Relaxed structures from a DFT study of a Si vacancy near the interface of HfO2 on Si(001)

They can include metastable forms and reference structures, such as a clean host or a free molecule. Learned potentials proposed many of the starting structures, and made any amorphous part.

A periodic cell (H4Hf39O90Si103, charge -4), relaxed in r2SCAN:
236
Lattice="10.8885 0 0 0 10.8885 0 -0.3885 -0.5417 31.6355" pbc="T T T"
O 1.306 9.333 0.149
O 1.203 4.145 0.235
Si 7.612 8.35 0.387
Si 0.15 10.477 0.43
Si 5.319 10.67 0.435
Si 2.408 3.064 0.559
Si 7.42 3.156 0.747
Si 5.814 4.96 0.745
Si -0.009 5.175 0.671
Si 2.367 8.209 0.711
Si 1.236 1.306 1.705
Si 9.3 9.459 1.699
Si 6.506 1.304 1.84
Si 9.303 4.009 1.929
Si 6.68 6.778 1.918
Si 3.906 9.479 1.91
Si 3.963 4.098 1.952
Si 1.132 6.732 2.001
Si 7.983 -0.05 3.137
Si 2.544 0.009 3.219
Si 10.725 2.599 3.177
Si 10.606 8.136 3.232
Si 5.203 2.633 3.309
Si 2.583 5.435 3.313
Si 8.051 5.453 3.32
Si 5.27 8.106 3.266
Si 9.342 1.285 4.559
Si 1.191 4.008 4.58
Si 6.616 4.047 4.601
Si 1.148 9.503 4.554
Si 6.649 9.491 4.583
Si 3.872 1.297 4.689
Si 3.905 6.791 4.682
Si 9.368 6.789 4.705
Si 8 2.669 5.938
Si 5.255 -0.099 5.998
Si 10.685 -0.051 5.957
Si 2.545 2.714 6.018
Si 5.277 5.399 6.012
Si 10.781 5.413 5.989
Si 7.94 8.117 6.018
Si 2.511 8.166 5.983
Si 1.16 1.329 7.318
Si 6.631 1.301 7.322
Si 9.374 4.043 7.296
Si 9.33 9.483 7.348
Si 3.86 4.126 7.418
Si 1.279 6.725 7.403
Si 6.525 6.83 7.42
Si 3.949 9.387 7.405
Si 2.546 -0.054 8.626
Si 7.987 5.416 8.618
Si 7.939 -0.086 8.729
Si 5.279 2.7 8.671
Si 10.745 2.727 8.692
Si 10.736 8.124 8.673
Si 2.861 5.718 8.926
Si 4.874 7.756 8.975
Si 6.463 9.346 9.939
Si 3.887 1.311 10.007
Si 9.363 1.336 9.999
Si 1.294 4.147 9.955
Si 6.634 4.102 10.026
Si 9.356 6.744 10.018
Si 1.254 9.462 10.037
Si 5.157 5.568 11.142
Si 2.78 8.002 11.106
Si -0.12 -0.014 11.321
Si 8.023 2.742 11.331
Si 7.904 8.069 11.329
Si 5.22 -0.09 11.355
Si 2.564 2.723 11.368
Si -0.11 5.417 11.378
Si 9.343 9.476 12.544
Si 6.569 1.407 12.597
Si 4.021 4.101 12.632
Si 1.339 6.845 12.612
Si 6.572 6.646 12.715
Si 3.82 9.417 12.703
Si 1.224 1.337 12.761
Si 9.392 4.069 12.764
Si 7.989 0.034 13.779
Si -0.17 8.134 13.891
Si 2.676 5.426 14.026
Si -0.096 2.734 14.144
Si 5.254 2.703 14.094
Si 5.226 8.065 14.066
Si 2.571 -0.037 14.158
Si 7.998 5.379 14.165
Si 6.685 9.566 15.117
Si 9.261 1.313 15.265
Si 9.506 6.751 15.368
Si 1.135 9.416 15.384
Si 1.363 4.104 15.496
Si 3.973 1.295 15.568
Si 6.611 4.004 15.576
Si 3.952 6.718 15.609
Si 8.157 8.334 16.378
Si 10.354 10.598 16.518
Si 2.018 7.628 16.631
Si 5.58 -0.029 16.726
Si 0.379 5.879 16.688
Si 7.698 2.274 16.751
Si 2.963 2.977 16.889
Si 5.18 5.198 17.09
O 9.194 9.497 17.204
O 6.671 1.078 17.343
O 7.054 7.652 17.341
O 4.077 4.018 17.668
O 10.613 0.431 18.01
H 8.396 2.817 17.95
H 2.176 8.083 18.038
O 5.06 9.873 17.995
O 0.008 5.446 18.225
O 2.398 2.372 18.336
O 5.787 5.765 18.537
Hf 6.002 8.007 18.973
Hf 9.234 10.243 19.268
Hf 1 1.405 19.417
O 7.715 9.008 19.425
O 3.932 7.906 19.592
O 1.698 10.317 19.55
Hf 3.707 10.009 19.684
O 10.592 2.858 19.784
O 8.093 0.907 19.89
O 4.323 1.088 19.934
Hf 10.139 4.884 19.937
O 8.602 6.183 19.868
O 5.964 3.033 20.045
Hf 3.917 3.198 20.098
O 10.117 8.775 20.308
Hf 6.831 4.994 20.407
O 2.479 4.593 20.473
O 8.505 3.797 20.612
O 6.524 7.158 20.733
O 5.488 9.781 20.66
O 10.497 0.4 20.772
Hf 6.247 0.953 20.762
O 4.818 5.099 21.029
O 2.074 1.989 21.057
Hf 3.357 6.649 21.128
Hf 8.379 7.873 21.164
Hf 9.227 2.041 21.346
O 0.35 5.299 21.544
Hf 0.872 9.616 21.465
O 1.527 7.674 21.578
O 2.965 10.097 21.636
O 7.631 9.917 21.911
O 7.341 1.973 22.18
O 4.017 2.936 22.197
Hf 1.687 3.828 22.261
O 4.434 7.692 22.34
O 9.151 6.385 22.438
O 6.906 4.98 22.478
O -0.216 2.847 22.555
O 5.261 0.544 22.65
Hf 3.215 0.917 22.708
Hf 5.706 9.154 22.748
O 3.044 5.461 22.934
O 10.204 8.767 22.87
Hf 0.178 6.789 22.997
Hf 5.021 4.551 23.187
O 1.081 -0.214 23.258
O 7.413 7.981 23.255
O 9.227 0.79 23.427
O 2.054 2.287 23.678
Hf 8.632 9.773 23.721
Hf 7.843 6.027 24.017
Hf 0.221 1.512 24.082
Hf 6.81 1.512 24.087
O 0.878 5.071 24.07
O 1.665 7.756 24.345
O 5.978 3.256 24.355
O 6.67 10.383 24.429
O 3.327 -0.209 24.48
O 5.74 6.005 24.52
O 4.976 8.614 24.766
O 9.958 6.682 24.852
Hf 2.635 6.015 24.959
O 3.678 4.263 25.106
O 8.561 4.441 25.232
Hf 1.676 9.612 25.255
O 0.267 2.892 25.541
O 5.159 1.367 25.631
O 8.841 9.636 25.719
O 0.747 0.439 25.792
O 7.997 1.533 25.786
Hf 10.54 4.841 25.783
O 7.673 7.066 25.845
Hf 4.789 10.302 25.902
Hf 5.698 7.281 26.101
Hf 4.398 3.019 26.428
O 3.688 6.857 26.494
O 1.439 5.702 26.567
Hf 9.436 7.801 26.578
O 0.353 8.758 26.697
O 3.054 9.533 26.78
Hf 7.831 3.294 26.878
O 5.975 4.184 26.903
O 6.228 9.21 27.065
Hf 8.017 -0.134 27.34
Hf 0.499 1.851 27.362
O 2.53 2.708 27.36
O 9.81 3.413 27.368
O 9.914 6.025 27.527
O 9.832 0.527 27.867
O 4.519 0.323 27.967
O 7.124 1.699 28.06
O 6.138 6.735 28.117
Hf 2.417 6.71 28.158
O 8.932 8.927 28.225
O 1.451 0.249 28.551
O 3.722 5.278 28.673
Hf -0.061 9.752 28.719
O 4.764 2.946 28.774
O 7.859 4.332 28.754
Hf 3.128 9.962 28.835
Hf 5.891 4.891 28.909
Hf 10.141 4.658 29.043
O 1.623 8.493 28.988
O 0.558 2.997 29.097
O 6.933 -0.464 29.209
Hf 2.532 3.629 29.187
O 1.25 5.394 29.189
O 4.289 8.35 29.154
Hf 6.298 8.469 29.219
Hf 5.662 1.167 29.327
O 7.453 7.336 30.474
O 10.229 10.269 30.529
O 4.387 -0.111 30.604
O 2.793 2.419 30.746
O 5.381 4.856 30.805
H 7.197 2.282 30.876
O 9.804 5.134 30.918
H 2.623 7.009 31.166
O 6.025 8.964 31.521

A periodic cell (H4Hf39O90Si103, charge -4), relaxed in r2SCAN:
236
Lattice="10.8885 0 0 0 10.8885 0 -0.3885 -0.5417 31.6355" pbc="T T T"
O 1.305 9.324 0.142
O 1.196 4.138 0.228
Si 7.611 8.346 0.39
Si 0.15 10.469 0.424
Si 5.316 10.666 0.438
Si 2.399 3.055 0.553
Si 7.417 3.155 0.738
Si 5.806 4.954 0.741
Si 10.871 5.166 0.666
Si 2.362 8.198 0.709
Si 1.229 1.298 1.699
Si 9.304 9.456 1.697
Si 6.51 1.303 1.838
Si 9.299 3.998 1.925
Si 3.953 4.087 1.947
Si 6.678 6.768 1.917
Si 3.9 9.469 1.909
Si 1.124 6.721 1.998
Si 7.998 -0.041 3.131
Si 2.534 -0.007 3.214
Si 10.719 2.588 3.174
Si 10.61 8.134 3.229
Si 5.205 2.633 3.303
Si 2.569 5.416 3.312
Si 8.04 5.438 3.317
Si 5.263 8.093 3.264
Si 9.349 1.282 4.576
Si 1.181 3.991 4.588
Si 6.617 4.034 4.613
Si 1.144 9.498 4.567
Si 6.655 9.489 4.556
Si 3.862 1.296 4.663
Si 3.895 6.772 4.675
Si 9.379 6.77 4.685
Si 5.285 -0.068 5.957
Si 10.716 -0.03 5.981
Si 2.522 2.664 6.015
Si 8.025 2.689 5.957
Si 5.229 5.358 6.016
Si 10.746 5.381 5.992
Si 2.479 8.111 5.984
Si 7.979 8.141 5.98
Si 6.649 1.311 7.319
Si 6.615 6.761 7.321
Si 3.894 9.464 7.304
Si 9.354 9.489 7.345
Si 1.105 1.389 7.395
Si 9.44 3.975 7.367
Si 3.808 4.073 7.424
Si 1.247 6.662 7.419
Si 2.544 -0.021 8.629
Si 8.035 5.401 8.623
Si 8.031 -0.007 8.72
Si 5.25 2.663 8.668
Si 5.211 8.071 8.69
Si 10.71 8.08 8.673
Si 0.127 2.992 8.898
Si 2.235 5.078 8.963
Si 9.481 1.449 9.933
Si 6.657 4.059 9.978
Si 3.819 6.64 9.966
Si 1.214 9.477 9.991
Si 6.603 9.465 10.001
Si 3.849 1.333 10.055
Si 9.397 6.685 10.07
Si 2.378 2.836 11.157
Si 0.017 5.212 11.175
Si -0.114 0.021 11.312
Si 8.067 2.743 11.324
Si 2.56 8.088 11.349
Si 7.954 8.06 11.335
Si 5.228 -0.052 11.355
Si 5.26 5.366 11.359
Si 9.369 9.492 12.545
Si 6.593 1.427 12.596
Si 3.871 3.942 12.645
Si 1.178 6.69 12.646
Si 1.275 1.379 12.7
Si 9.44 4.116 12.708
Si 6.615 6.694 12.772
Si 3.873 9.461 12.762
Si 7.996 0.034 13.776
Si 10.711 8.138 13.915
Si 2.641 5.38 14.034
Si -0.102 2.72 14.097
Si 5.259 2.698 14.104
Si 5.221 8.057 14.116
Si 2.532 -0.024 14.153
Si 8.011 5.336 14.159
Si 6.697 9.569 15.125
Si 9.27 1.312 15.259
Si 9.487 6.746 15.363
Si 1.138 9.413 15.409
Si 1.329 4.065 15.499
Si 3.975 1.281 15.556
Si 6.608 4.002 15.594
Si 3.922 6.68 15.613
Si 8.155 8.326 16.392
Si 10.354 10.597 16.522
Si 1.989 7.594 16.634
Si 5.582 -0.033 16.728
Si 7.704 2.269 16.749
Si 0.352 5.847 16.682
Si 2.939 2.954 16.888
Si 5.163 5.174 17.095
O 9.195 9.486 17.213
O 6.67 1.075 17.343
O 7.043 7.646 17.346
O 4.056 3.993 17.669
O 10.587 0.434 18.021
H 8.404 2.797 17.954
H 2.158 8.018 18.049
O 5.046 9.873 17.992
O -0.023 5.429 18.223
O 2.383 2.345 18.337
O 5.764 5.755 18.539
Hf 5.986 8 18.975
Hf 9.218 10.235 19.272
Hf 0.98 1.395 19.421
O 7.698 9.002 19.428
O 3.917 7.901 19.592
O 1.68 10.305 19.551
Hf 3.691 10.003 19.684
O 10.578 2.851 19.795
O 8.077 0.899 19.897
O 4.309 1.079 19.937
Hf 10.119 4.875 19.94
O 8.582 6.174 19.869
O 5.947 3.024 20.047
Hf 3.9 3.187 20.097
O 10.1 8.765 20.31
Hf 6.812 4.985 20.408
O 2.464 4.582 20.471
O 8.487 3.788 20.615
O 6.506 7.15 20.734
O 5.472 9.773 20.66
O 10.481 0.391 20.78
Hf 6.232 0.945 20.765
O 4.801 5.091 21.031
O 2.059 1.979 21.061
Hf 3.341 6.641 21.127
Hf 8.362 7.864 21.164
Hf 9.21 2.033 21.351
O 0.335 5.291 21.544
Hf 0.856 9.606 21.466
O 1.512 7.665 21.578
O 2.949 10.089 21.636
O 7.613 9.91 21.914
O 7.324 1.967 22.185
O 4.003 2.926 22.198
Hf 1.671 3.818 22.26
O 4.417 7.684 22.34
O 9.135 6.374 22.438
O 6.889 4.971 22.479
O -0.232 2.84 22.56
O 5.245 0.534 22.653
Hf 3.2 0.909 22.709
Hf 5.69 9.145 22.749
O 3.027 5.453 22.933
O 10.187 8.757 22.871
Hf 0.161 6.78 22.997
Hf 5.003 4.542 23.187
O 1.066 -0.225 23.261
O 7.397 7.972 23.255
O 9.213 0.781 23.427
O 2.039 2.278 23.68
Hf 8.616 9.765 23.721
Hf 7.826 6.018 24.017
Hf 0.207 1.502 24.083
Hf 6.793 1.504 24.09
O 0.863 5.062 24.07
O 1.649 7.748 24.345
O 5.959 3.248 24.361
O 6.655 10.375 24.432
O 3.313 -0.219 24.481
O 5.723 5.997 24.52
O 4.961 8.605 24.767
O 9.942 6.672 24.852
Hf 2.619 6.007 24.956
O 3.661 4.255 25.104
O 8.546 4.431 25.231
Hf 1.663 9.603 25.256
O 0.253 2.882 25.542
O 5.143 1.358 25.632
O 8.829 9.627 25.719
O 0.733 0.428 25.793
O 7.983 1.525 25.785
Hf 10.524 4.83 25.782
O 7.657 7.056 25.845
Hf 4.776 10.293 25.903
Hf 5.683 7.272 26.101
Hf 4.385 3.013 26.424
O 3.672 6.849 26.493
O 1.423 5.692 26.565
Hf 9.42 7.791 26.577
O 0.339 8.746 26.698
O 3.043 9.523 26.782
Hf 7.816 3.286 26.878
O 5.961 4.179 26.902
O 6.217 9.202 27.066
Hf 8.004 -0.142 27.34
Hf 0.486 1.841 27.362
O 2.517 2.7 27.358
O 9.794 3.403 27.368
O 9.899 6.015 27.526
O 9.819 0.517 27.866
O 4.506 0.315 27.969
O 7.11 1.692 28.059
O 6.124 6.729 28.117
Hf 2.396 6.697 28.152
O 8.917 8.917 28.224
O 1.439 0.239 28.55
O 3.706 5.271 28.669
Hf -0.072 9.742 28.715
O 4.752 2.94 28.774
O 7.844 4.324 28.755
Hf 3.118 9.952 28.836
Hf 5.875 4.885 28.908
Hf 10.126 4.648 29.042
O 1.615 8.482 28.986
O 0.545 2.987 29.095
O 6.923 -0.469 29.21
Hf 2.519 3.62 29.185
O 1.234 5.384 29.188
O 4.288 8.352 29.165
Hf 6.295 8.463 29.219
Hf 5.648 1.161 29.326
O 7.448 7.331 30.476
O 10.221 10.257 30.525
O 4.383 -0.113 30.611
O 2.786 2.407 30.741
O 5.36 4.855 30.803
H 7.19 2.285 30.868
O 9.791 5.127 30.917
H 2.623 6.99 31.171
O 6.026 8.963 31.53

A periodic cell (H4Hf39O90Si103, charge -3, net moment 1 μB), relaxed in r2SCAN:
236
Lattice="10.8885 0 0 0 10.8885 0 -0.3885 -0.5417 31.6355" pbc="T T T"
O 1.253 4.201 0.233
O 1.362 9.394 0.16
Si 7.649 8.389 0.394
Si 0.186 10.518 0.433
Si 5.357 10.708 0.445
Si 2.441 3.103 0.564
Si 0.027 5.215 0.666
Si 2.414 8.265 0.73
Si 7.479 3.196 0.759
Si 5.868 4.996 0.754
Si 1.267 1.357 1.714
Si 9.342 9.496 1.701
Si 6.549 1.347 1.843
Si 9.357 4.05 1.947
Si 6.737 6.813 1.934
Si 3.945 9.538 1.937
Si 4.005 4.139 1.95
Si 1.17 6.776 1.996
Si 8.033 -0.001 3.127
Si 2.582 0.083 3.237
Si 10.778 2.651 3.207
Si 10.652 8.181 3.23
Si 5.249 2.681 3.306
Si 2.619 5.473 3.311
Si 8.12 5.497 3.341
Si 5.306 8.138 3.264
Si 1.184 9.56 4.545
Si 9.384 1.327 4.562
Si 1.247 4.064 4.622
Si 6.67 4.084 4.594
Si 6.692 9.533 4.552
Si 3.898 1.401 4.711
Si 3.938 6.826 4.679
Si 9.465 6.819 4.729
Si 5.311 -0.022 5.944
Si 8.052 2.715 5.942
Si 10.73 0.002 5.96
Si 5.299 5.405 5.993
Si 2.513 8.192 5.959
Si 8.013 8.178 5.97
Si 2.613 2.828 6.103
Si 0.005 5.481 6.071
Si 6.67 1.336 7.305
Si 1.199 1.388 7.327
Si 9.437 4.078 7.304
Si 6.633 6.823 7.309
Si 3.948 9.49 7.288
Si 9.367 9.522 7.332
Si 1.43 6.788 7.529
Si 3.924 4.273 7.553
Si 2.558 -0.036 8.619
Si 8.013 5.421 8.616
Si 10.733 8.133 8.648
Si 7.965 -0.061 8.7
Si 5.294 2.696 8.652
Si -0.085 2.781 8.725
Si 5.054 7.926 8.681
Si 3.277 6.125 9.326
Si 6.498 9.373 9.943
Si 3.889 1.321 10
Si 9.384 1.355 9.989
Si 6.66 4.068 9.996
Si 1.378 4.226 9.968
Si 9.372 6.742 10.013
Si 1.218 9.481 10
Si 5.101 5.395 11.148
Si 2.587 7.925 11.118
Si 5.196 -0.109 11.337
Si 10.746 -0.026 11.32
Si 8.018 2.716 11.336
Si 7.892 8.04 11.313
Si 2.513 2.682 11.363
Si 10.742 5.36 11.375
Si 9.319 9.454 12.535
Si 6.556 1.373 12.586
Si 3.81 9.341 12.648
Si 3.953 4.002 12.671
Si 6.506 6.631 12.665
Si 1.241 6.765 12.664
Si 1.195 1.297 12.763
Si 9.362 4.035 12.77
Si 7.968 0.003 13.776
Si 10.672 8.116 13.91
Si 2.638 5.377 14.04
Si 2.538 -0.111 14.116
Si -0.125 2.695 14.145
Si 5.245 2.651 14.103
Si 7.935 5.342 14.127
Si 5.188 8.024 14.059
Si 6.652 9.534 15.101
Si 9.231 1.283 15.266
Si 9.44 6.722 15.348
Si 1.105 9.385 15.391
Si 3.939 1.239 15.535
Si 1.318 4.06 15.497
Si 6.58 3.981 15.573
Si 3.908 6.68 15.605
Si 8.114 8.31 16.382
Si 10.322 10.571 16.523
Si 1.965 7.58 16.624
Si 5.546 -0.062 16.714
Si 7.669 2.249 16.745
Si 0.315 5.835 16.671
Si 2.922 2.928 16.872
Si 5.141 5.165 17.083
O 9.163 9.464 17.193
O 6.634 1.053 17.316
O 7.009 7.626 17.334
O 4.042 3.971 17.622
H 8.363 2.784 17.948
O 10.583 0.4 18.009
H 2.128 8.007 18.038
O 5.021 9.852 17.978
O -0.046 5.409 18.206
O 2.362 2.317 18.308
O 5.74 5.732 18.525
Hf 5.969 7.985 18.981
Hf 9.209 10.217 19.275
Hf 0.977 1.381 19.425
O 7.689 8.983 19.415
O 1.671 10.289 19.547
O 3.902 7.886 19.584
Hf 3.681 9.992 19.688
O 10.568 2.834 19.781
O 8.072 0.886 19.884
O 4.31 1.064 19.927
Hf 10.112 4.858 19.941
O 8.575 6.156 19.863
O 5.949 3.009 20.041
Hf 3.905 3.171 20.128
O 10.091 8.749 20.31
Hf 6.81 4.964 20.412
O 2.462 4.569 20.469
O 8.487 3.774 20.62
O 5.468 9.749 20.649
O 6.498 7.128 20.725
O 10.474 0.375 20.773
Hf 6.231 0.918 20.765
O 4.798 5.072 21.033
O 2.061 1.97 21.053
Hf 3.336 6.628 21.129
Hf 8.353 7.849 21.161
Hf 9.206 2.015 21.355
O 0.33 5.282 21.539
Hf 0.85 9.593 21.471
O 1.511 7.654 21.576
O 2.944 10.078 21.635
O 7.609 9.904 21.901
O 7.317 1.95 22.18
O 4.008 2.909 22.205
Hf 1.663 3.812 22.263
O 4.415 7.674 22.336
O 9.134 6.37 22.433
O 6.889 4.963 22.478
O 5.238 0.511 22.648
O -0.234 2.829 22.553
Hf 3.192 0.891 22.719
Hf 5.685 9.137 22.752
O 3.026 5.443 22.931
O 10.191 8.753 22.87
Hf 0.159 6.774 22.997
Hf 5.005 4.537 23.195
O 7.396 7.967 23.244
O 1.071 -0.226 23.259
O 9.214 0.774 23.414
O 2.034 2.273 23.676
Hf 8.615 9.758 23.716
Hf 7.827 6.015 24.017
Hf 0.204 1.496 24.087
Hf 6.794 1.5 24.092
O 0.863 5.057 24.065
O 1.651 7.745 24.345
O 5.967 3.247 24.364
O 6.661 10.37 24.43
O 3.314 -0.225 24.486
O 5.725 5.996 24.519
O 9.944 6.672 24.849
O 4.964 8.602 24.767
Hf 2.622 6.005 24.955
O 3.665 4.251 25.102
O 8.549 4.432 25.225
Hf 1.666 9.597 25.265
O 0.256 2.88 25.542
O 5.147 1.356 25.626
O 8.844 9.63 25.712
O 0.738 0.425 25.795
O 7.993 1.529 25.777
Hf 10.526 4.828 25.78
O 7.66 7.061 25.84
Hf 4.783 10.291 25.906
Hf 5.686 7.27 26.105
Hf 4.392 3.013 26.425
O 3.675 6.843 26.495
O 1.424 5.688 26.56
Hf 9.424 7.794 26.577
O 0.35 8.739 26.71
O 3.053 9.519 26.79
Hf 7.819 3.294 26.874
O 5.963 4.19 26.898
O 6.227 9.209 27.061
Hf 8.014 -0.131 27.332
Hf 0.494 1.845 27.365
O 2.523 2.71 27.362
O 9.798 3.406 27.366
O 9.9 6.016 27.523
O 9.828 0.519 27.868
O 4.508 0.329 27.966
O 7.116 1.703 28.047
Hf 2.384 6.697 28.146
O 6.135 6.739 28.122
O 8.921 8.923 28.224
O 1.446 0.242 28.551
O 3.704 5.29 28.692
Hf -0.064 9.747 28.72
O 4.76 2.957 28.776
O 7.849 4.333 28.753
Hf 3.129 9.954 28.838
Hf 5.878 4.895 28.907
Hf 10.118 4.652 29.042
O 1.63 8.485 28.993
O 0.545 2.992 29.1
O 6.937 -0.45 29.202
Hf 2.517 3.632 29.188
O 1.228 5.391 29.183
O 4.327 8.39 29.192
Hf 6.328 8.479 29.216
Hf 5.652 1.172 29.316
O 7.489 7.369 30.486
O 10.242 10.279 30.534
O 4.412 -0.075 30.626
O 2.811 2.432 30.749
O 5.414 4.886 30.816
H 7.258 2.319 30.895
O 9.81 5.147 30.922
H 2.689 7.065 31.198
O 6.062 9 31.546

A periodic cell (H4Hf39O90Si103, charge -3, net moment 1 μB), relaxed in r2SCAN:
236
Lattice="10.8885 0 0 0 10.8885 0 -0.3885 -0.5417 31.6355" pbc="T T T"
O 1.285 9.37 0.153
O 1.127 4.159 0.271
Si 7.585 8.403 0.406
Si 0.129 10.514 0.42
Si 5.295 10.727 0.448
Si 2.356 3.104 0.577
Si 5.771 5.01 0.739
Si 10.819 5.215 0.675
Si 2.355 8.268 0.74
Si 7.372 3.208 0.765
Si 1.188 1.344 1.714
Si 9.275 9.516 1.7
Si 6.457 1.371 1.878
Si 6.641 6.827 1.921
Si 3.87 9.572 1.945
Si 3.92 4.146 1.958
Si 9.23 4.064 1.962
Si 1.104 6.768 1.988
Si 7.958 0.014 3.132
Si 10.666 2.635 3.168
Si 10.583 8.18 3.206
Si 2.511 0.11 3.266
Si 5.15 2.705 3.35
Si 2.539 5.472 3.322
Si 5.239 8.169 3.259
Si 7.945 5.486 3.369
Si 1.11 9.555 4.534
Si 9.287 1.339 4.576
Si 1.147 4.011 4.566
Si 6.616 9.567 4.57
Si 6.475 4.129 4.721
Si 3.899 6.835 4.659
Si 9.335 6.832 4.664
Si 3.784 1.465 4.779
Si 10.659 -0.016 5.939
Si 10.734 5.428 5.925
Si 2.473 8.178 5.919
Si 5.234 0.024 5.964
Si 7.93 2.725 5.954
Si 7.957 8.193 5.964
Si 2.5 2.934 6.182
Si 5.025 5.426 6.185
Si 1.157 1.341 7.275
Si 9.374 4.046 7.281
Si 1.401 6.57 7.279
Si 6.615 6.79 7.277
Si 3.899 9.483 7.286
Si 9.369 9.477 7.33
Si 6.524 1.431 7.364
Si 3.201 4.768 8.041
Si 2.554 -0.024 8.619
Si 8.006 5.412 8.614
Si -0.07 8.017 8.61
Si 7.966 -0.015 8.68
Si 10.729 2.68 8.665
Si 5.074 2.88 8.71
Si 5.263 8.105 8.659
Si 1.414 4.009 9.828
Si 3.957 6.527 9.827
Si 3.926 1.287 10.024
Si 9.392 1.307 10.015
Si 6.685 4.032 9.993
Si 9.428 6.696 9.994
Si 1.263 9.422 9.963
Si 6.632 9.449 10.018
Si 2.644 7.984 11.235
Si -0.088 -0.077 11.314
Si 8.064 2.703 11.348
Si -0.01 5.321 11.275
Si 8.009 8.036 11.331
Si 5.262 -0.092 11.377
Si 2.555 2.624 11.374
Si 5.349 5.373 11.361
Si 6.608 1.388 12.622
Si 9.392 9.447 12.575
Si 3.978 3.978 12.694
Si 9.475 4.019 12.729
Si 1.308 6.699 12.675
Si 3.917 9.369 12.722
Si 1.231 1.264 12.778
Si 6.681 6.684 12.787
Si 8.022 0.003 13.775
Si -0.142 8.086 13.893
Si 2.584 -0.115 14.139
Si 5.295 2.651 14.114
Si 8.077 5.323 14.149
Si 2.698 5.355 14.06
Si 5.272 8.028 14.117
Si -0.074 2.674 14.151
Si 6.716 9.561 15.13
Si 9.27 1.276 15.274
Si 9.534 6.727 15.368
Si 1.15 9.361 15.387
Si 3.993 1.237 15.544
Si 1.369 4.051 15.505
Si 6.648 3.977 15.562
Si 3.975 6.657 15.613
Si 8.173 8.305 16.368
Si 10.369 10.559 16.5
Si 2.035 7.57 16.606
Si 5.598 -0.053 16.717
Si 7.714 2.247 16.739
Si 0.393 5.836 16.671
Si 2.969 2.922 16.863
Si 5.203 5.148 17.064
O 9.221 9.451 17.185
O 6.666 1.074 17.329
O 7.074 7.604 17.32
O 4.105 3.954 17.597
H 8.414 2.8 17.93
O 10.639 0.389 17.986
H 2.234 8.037 18.001
O 5.061 9.85 17.968
O 0.002 5.401 18.197
O 2.406 2.322 18.304
O 5.789 5.721 18.508
Hf 6.01 7.975 18.954
Hf 9.248 10.214 19.252
Hf 1.012 1.376 19.409
O 7.72 8.986 19.401
O 1.705 10.284 19.542
O 3.942 7.876 19.572
Hf 3.713 9.982 19.677
O 10.601 2.827 19.766
O 8.106 0.879 19.867
O 4.34 1.056 19.922
Hf 10.146 4.854 19.924
O 8.612 6.155 19.856
O 5.977 3.004 20.035
Hf 3.935 3.163 20.116
O 10.118 8.747 20.299
Hf 6.839 4.96 20.398
O 2.487 4.56 20.458
O 8.516 3.769 20.602
O 5.494 9.744 20.644
O 6.529 7.124 20.702
O 10.505 0.372 20.755
Hf 6.264 0.906 20.752
O 2.088 1.962 21.045
O 4.823 5.068 21.017
Hf 3.362 6.622 21.115
Hf 8.38 7.847 21.147
Hf 9.234 2.011 21.334
O 0.353 5.278 21.529
Hf 0.878 9.59 21.459
O 1.534 7.65 21.568
O 2.974 10.071 21.628
O 7.624 9.911 21.897
O 7.347 1.944 22.163
O 4.029 2.907 22.197
Hf 1.687 3.807 22.25
O 4.444 7.663 22.323
O 9.152 6.369 22.426
O -0.211 2.823 22.539
O 6.91 4.969 22.464
O 5.262 0.514 22.639
Hf 3.215 0.891 22.706
Hf 5.701 9.135 22.742
O 3.045 5.436 22.922
O 10.206 8.751 22.86
Hf 0.177 6.77 22.986
O 1.087 -0.232 23.248
Hf 5.029 4.534 23.182
O 7.41 7.967 23.232
O 9.234 0.77 23.411
O 2.054 2.269 23.668
Hf 8.631 9.757 23.706
Hf 7.841 6.018 24.006
Hf 0.223 1.492 24.074
Hf 6.809 1.497 24.071
O 0.873 5.052 24.058
O 6.009 3.252 24.34
O 1.662 7.736 24.338
O 6.669 10.367 24.428
O 3.323 -0.232 24.474
O 5.734 5.992 24.509
O 9.952 6.668 24.841
O 4.971 8.6 24.756
Hf 2.631 5.991 24.945
O 3.678 4.238 25.098
O 8.551 4.433 25.218
Hf 1.674 9.593 25.251
O 0.256 2.875 25.533
O 5.143 1.364 25.603
O 8.849 9.627 25.705
O 0.745 0.421 25.787
O 7.993 1.522 25.772
Hf 10.526 4.823 25.771
O 7.663 7.061 25.831
Hf 4.792 10.295 25.888
Hf 5.687 7.267 26.091
Hf 4.373 2.997 26.433
O 3.673 6.844 26.483
O 1.426 5.677 26.552
Hf 9.429 7.791 26.567
O 0.356 8.733 26.701
O 3.057 9.519 26.776
Hf 7.807 3.29 26.855
O 5.945 4.176 26.898
O 6.227 9.206 27.055
Hf 8.011 -0.137 27.32
Hf 0.482 1.841 27.356
O 2.509 2.7 27.361
O 9.785 3.401 27.356
O 9.901 6.011 27.515
O 4.508 0.333 27.948
O 9.824 0.512 27.857
O 7.11 1.699 28.038
Hf 2.371 6.694 28.13
O 6.125 6.735 28.113
O 8.922 8.915 28.215
O 1.438 0.242 28.548
O 7.834 4.331 28.742
O 3.69 5.284 28.664
Hf -0.071 9.742 28.715
O 4.741 2.949 28.786
Hf 3.122 9.959 28.817
Hf 5.864 4.891 28.898
Hf 10.104 4.647 29.034
O 1.625 8.486 28.987
O 0.531 2.994 29.09
O 6.931 -0.456 29.198
Hf 2.502 3.634 29.182
O 1.218 5.391 29.187
O 4.316 8.394 29.189
Hf 6.31 8.478 29.202
Hf 5.651 1.169 29.308
O 7.439 7.38 30.502
O 10.207 10.287 30.519
O 4.384 -0.057 30.615
O 2.743 2.464 30.77
O 5.349 4.894 30.799
H 7.154 2.308 30.903
O 9.755 5.141 30.91
H 2.657 7.073 31.22
O 6.012 9.024 31.567
